Relaxed surfaces of GeSc5Ta18S36 (P312)

Miller indices refer to the conventional cell with roughly a = 5.8 Å, c = 39.1 Å. A slab's termination, or an adsorbate's site, needn't be the most stable one. Unless it was free, the lattice is the bulk crystal's, which may come from another functional.

A (10-10) slab (3 Ge, 108 S, 15 Sc and 54 Ta atoms), relaxed in r2SCAN+rVV10 with the first 60 atoms held:
180
Lattice="5.7512 0 0 0 39.0938 0 0 0 28.2107" pbc="T T F"
Ge 0 0 12.448
S 1.924 1.813 12.442
Ta 0 3.391 12.448
S 1.914 4.949 12.432
S 3.838 8.271 12.431
Ta 0 9.833 12.448
S 3.818 11.417 12.444
Sc 0 13.071 12.448
S 1.933 14.739 12.443
Ta 0 16.322 12.448
S 1.913 17.886 12.431
S 3.838 21.207 12.431
Ta 0 22.772 12.448
S 3.818 24.355 12.443
Sc 0 26.022 12.448
S 1.933 27.676 12.444
Ta 0 29.26 12.448
S 1.913 30.823 12.431
S 3.837 34.144 12.432
Ta 0 35.703 12.448
S 3.827 37.28 12.442
S 4.794 1.813 14.117
Ta 2.876 3.363 14.108
S 4.807 4.949 14.113
Sc 2.876 6.592 14.108
S 0.942 8.271 14.113
Ta 2.876 9.852 14.108
S 0.963 11.417 14.124
S 4.789 14.739 14.124
Ta 2.876 16.303 14.108
S 4.809 17.886 14.112
Sc 2.876 19.547 14.108
S 0.943 21.207 14.112
Ta 2.876 22.791 14.108
S 0.962 24.355 14.124
S 4.788 27.676 14.124
Ta 2.876 29.242 14.108
S 4.809 30.823 14.113
Sc 2.876 32.501 14.108
S 0.944 34.144 14.113
Ta 2.876 35.731 14.108
S 0.958 37.28 14.117
S 1.909 1.813 15.765
Ta 0 3.374 15.768
S 1.905 4.949 15.778
S 3.847 8.271 15.78
Ta 0 9.843 15.768
S 3.846 11.417 15.756
S 1.905 14.739 15.757
Ta 0 16.313 15.768
S 1.905 17.886 15.78
S 3.846 21.207 15.78
Ta 0 22.781 15.768
S 3.846 24.355 15.757
S 1.906 27.676 15.756
Ta 0 29.25 15.768
S 1.904 30.823 15.78
S 3.846 34.144 15.778
Ta 0 35.72 15.768
S 3.842 37.28 15.765
S 1.083 11.433 7.223
S 4.683 14.699 7.232
S 1.069 24.395 7.232
S 4.668 27.66 7.223
S 4.809 1.733 7.381
S 4.802 4.925 7.367
S 0.991 8.246 7.363
S 4.772 17.89 7.356
S 0.979 21.204 7.356
S 4.761 30.847 7.363
S 0.949 34.169 7.367
S 0.943 37.361 7.381
Ge 2.876 0 7.601
Sc 2.874 13.074 7.731
Sc 2.877 26.02 7.731
Ta 3.081 3.303 7.81
Ta 2.768 9.827 7.789
Ta 2.996 16.302 7.786
Ta 2.756 22.792 7.786
Ta 2.983 29.266 7.789
Ta 2.67 35.791 7.81
Sc 0.03 6.57 8.984
Sc 0 19.547 8.97
Sc 5.721 32.524 8.984
Ta 0.046 3.326 9.104
S 1.939 4.958 9.149
Ta 0.007 9.815 9.073
Ta 0.005 16.324 9.071
Ta 5.746 22.77 9.071
Ta 5.744 29.278 9.073
S 3.812 34.136 9.149
Ta 5.706 35.768 9.104
S 1.894 1.665 9.194
S 3.864 8.194 9.185
S 3.963 11.448 9.181
S 1.802 14.695 9.194
S 1.904 17.942 9.178
S 3.847 21.152 9.178
S 3.949 24.398 9.194
S 1.789 27.646 9.181
S 1.887 30.9 9.185
S 3.858 37.429 9.194
S 4.81 1.799 10.794
Ta 2.898 3.361 10.782
S 4.817 4.934 10.778
S 0.962 8.272 10.79
Ta 2.894 9.834 10.778
S 0.973 11.398 10.76
S 4.784 14.751 10.763
Ta 2.864 16.315 10.782
S 4.8 17.877 10.783
S 0.952 21.217 10.783
Ta 2.887 22.778 10.782
S 0.967 24.342 10.763
S 4.779 27.695 10.76
Ta 2.857 29.26 10.778
S 4.789 30.822 10.79
S 0.934 34.16 10.778
Ta 2.853 35.733 10.782
S 0.941 37.294 10.794
Ge 2.876 0 17.36
S 4.809 1.797 17.391
Ta 2.893 3.389 17.431
S 4.807 4.959 17.408
S 0.947 8.267 17.42
Ta 2.871 9.838 17.434
S 0.933 11.426 17.415
Sc 2.876 13.076 17.431
S 4.819 14.729 17.415
Ta 2.88 16.317 17.433
S 4.804 17.888 17.421
S 0.947 21.206 17.421
Ta 2.871 22.777 17.433
S 0.932 24.364 17.415
Sc 2.875 26.017 17.431
S 4.819 27.668 17.415
Ta 2.88 29.256 17.434
S 4.804 30.827 17.42
S 0.945 34.135 17.408
Ta 2.858 35.704 17.431
S 0.943 37.297 17.391
S 1.854 1.766 19.092
Ta 5.695 3.344 19.091
S 1.899 4.92 19.123
S 3.856 8.284 19.099
Ta 0.044 9.864 19.133
S 3.904 11.443 19.094
S 1.847 14.711 19.092
Ta 5.709 16.29 19.135
S 1.897 17.869 19.098
S 3.854 21.224 19.098
Ta 0.043 22.804 19.135
S 3.904 24.383 19.092
S 1.847 27.651 19.094
Ta 5.707 29.23 19.133
S 1.896 30.81 19.099
S 3.852 34.174 19.123
Ta 0.056 35.75 19.091
S 3.898 37.328 19.092
Sc 0.006 6.602 19.213
Sc 0 19.547 19.216
Sc 5.745 32.491 19.213
Ta 3.205 3.238 20.449
Ta 2.546 35.856 20.449
Ta 2.552 9.923 20.454
Ta 3.197 16.229 20.454
Ta 2.554 22.865 20.454
Ta 3.199 29.17 20.454
S 4.786 1.672 20.841
S 0.994 11.521 20.849
S 4.757 27.572 20.849
S 0.965 37.422 20.841
S 4.78 4.992 20.854
S 0.959 8.2 20.878
S 4.759 14.634 20.85
S 4.788 17.956 20.877
S 0.964 21.138 20.877
S 0.992 24.459 20.85
S 4.792 30.894 20.878
S 0.971 34.102 20.854

A (10-11) slab (3 Ge, 108 S, 15 Sc and 54 Ta atoms), relaxed in r2SCAN+rVV10 with the first 77 atoms held:
180
Lattice="5.7512 0 0 2.8756 39.4098 0 0 0 29.7382" pbc="T T F"
Sc 5.751 18.551 11.783
S 0.971 7.154 12.017
S 3.818 20.198 11.997
S 6.713 33.243 11.966
Ta 2.876 8.715 12.204
Ta 5.751 21.769 12.193
Ta 2.876 34.787 12.178
S 0.97 10.278 12.391
S 3.838 23.318 12.407
S 6.703 36.353 12.372
Ge 2.876 38.151 12.607
S 1.924 0.54 12.831
S 4.781 13.573 12.811
S 7.664 26.613 12.826
Ta 5.751 2.105 13.035
Ta 2.876 15.133 13.021
Ta 5.751 28.168 13.008
S 1.914 3.653 13.217
S 4.781 16.692 13.232
S 7.685 29.736 13.213
Sc 5.751 31.401 13.42
S 3.838 6.948 13.635
S 3.82 33.031 13.633
S 6.722 19.987 13.651
Ta 5.751 8.496 13.849
Ta 2.876 21.549 13.839
Ta 5.751 34.605 13.829
S 3.818 10.067 14.046
S 6.722 23.112 14.026
S 3.833 36.141 14.033
Sc 5.751 11.708 14.259
S 4.781 26.407 14.446
S 4.794 0.329 14.491
S 1.933 13.362 14.465
Ta 2.876 1.867 14.678
Ta 5.751 14.932 14.669
Ta 2.876 27.967 14.656
S 4.807 3.44 14.884
S 1.913 16.486 14.851
S 4.78 29.525 14.867
Sc 2.876 5.071 15.087
S 0.942 6.735 15.304
S 3.838 19.78 15.271
S 6.721 32.82 15.285
Ta 2.876 8.304 15.499
Ta 5.751 21.33 15.485
Ta 2.876 34.385 15.474
S 0.963 9.855 15.712
S 3.818 22.901 15.68
S 6.718 35.933 15.668
Sc 5.751 24.555 15.895
S 1.909 0.121 16.126
S 4.789 13.15 16.132
S 1.933 26.196 16.101
Ta 5.751 1.668 16.327
Ta 2.876 14.704 16.314
Ta 5.751 27.767 16.305
S 1.905 3.23 16.536
S 4.809 16.274 16.519
S 7.664 29.319 16.485
Sc 2.876 17.921 16.724
S 6.694 19.568 16.938
S 3.837 32.614 16.907
S 3.847 6.525 16.958
Ta 5.751 8.086 17.144
Ta 2.876 21.139 17.134
Ta 5.751 34.158 17.119
S 3.846 9.649 17.332
S 6.714 22.689 17.347
S 3.827 35.723 17.313
Ge 5.751 37.521 17.547
S 1.905 12.944 17.752
S 4.788 25.984 17.767
S 7.675 39.321 17.771
Ta 2.876 27.539 17.949
Ta 2.876 1.475 17.976
Ta 5.751 14.503 17.962
S 3.362 30.727 6.913
Ge 2.662 0.367 7.289
S 3.677 10.516 7.389
S 5.054 27.514 7.643
S 1.933 14.158 7.714
S 4.847 1.124 7.805
S 4.891 4.324 8.146
S 1.88 17.442 8.203
Ta 3.33 28.854 8.318
Ta 3.111 2.693 8.371
Ta 6.089 15.792 8.376
S 6.736 33.816 8.362
S 0.879 7.691 8.614
S 3.865 20.556 8.579
Sc 2.609 32.061 8.735
Ta 2.705 9.276 9.029
S 3.848 23.851 8.997
Sc 2.865 12.281 9.076
S 6.726 36.987 9.079
S 0.884 10.796 9.224
Ta 5.437 22.074 9.184
Ta 2.606 35.413 9.211
S 7.703 27.072 9.408
S 4.763 13.992 9.499
S 1.862 0.925 9.574
Ta 2.827 15.566 9.688
Ta 5.713 2.508 9.763
Ta 5.64 28.495 9.788
S 4.724 17.127 9.921
S 7.569 30.107 9.939
S 1.906 4.1 9.954
Sc 5.738 5.778 9.986
S 3.792 7.418 10.291
S 6.778 20.389 10.341
S 3.943 33.494 10.252
Ta 2.916 21.961 10.493
Ta 5.831 35.078 10.495
Ta 5.745 8.953 10.593
S 6.733 23.528 10.74
S 3.827 10.521 10.811
S 3.944 36.637 10.783
Sc 2.886 25.165 10.866
S 4.788 0.738 11.197
S 1.94 13.767 11.17
S 4.836 26.763 11.213
Ta 2.895 2.307 11.38
Ta 5.764 15.326 11.36
Ta 2.892 28.358 11.38
S 4.761 29.963 11.531
S 4.795 3.885 11.603
S 1.943 16.906 11.585
S 4.815 29.108 18.133
S 4.803 3.041 18.169
S 1.913 16.051 18.185
Sc 2.919 30.776 18.38
S 0.926 6.243 18.5
S 6.705 32.41 18.534
S 3.867 19.368 18.604
Ta 2.837 7.823 18.763
Ta 5.805 20.918 18.795
Ta 2.895 33.974 18.799
S 3.878 22.454 18.94
S 6.728 35.513 18.945
S 0.92 9.425 19.002
Sc 2.795 11.076 19.298
S 4.765 12.669 19.35
S 4.722 39.076 19.437
S 7.586 25.758 19.454
Ta 5.69 1.243 19.638
Ta 2.873 14.266 19.656
S 4.679 15.897 19.744
Ta 5.713 27.369 19.653
S 7.564 28.965 19.755
S 1.907 2.793 19.868
Sc 5.78 4.447 20.203
S 3.757 5.992 20.174
S 6.846 19.123 20.175
Ta 5.759 7.571 20.314
S 3.869 32.187 20.292
Ta 5.808 33.759 20.395
Ta 2.897 20.725 20.483
S 6.778 22.367 20.598
S 3.905 35.303 20.694
S 3.868 9.208 20.786
Sc 3.07 23.882 20.751
Ta 5.87 14.125 20.931
Ta 3.152 27.319 20.934
Ta 3.207 0.951 20.968
S 1.896 12.49 21.16
S 7.661 38.758 21.153
S 4.766 25.555 21.294
Sc 5.75 17.326 21.41
S 4.77 28.811 21.516
S 4.786 2.642 21.603
Ta 2.546 7.379 21.625
S 1.803 15.643 21.693
Ta 5.647 20.566 21.747
Ta 8.182 33.682 21.803
S 6.72 31.906 21.855
S 3.964 18.907 22.122
S 0.655 6.111 22.223
S 6.692 35.314 22.251
S 3.848 22.095 22.357
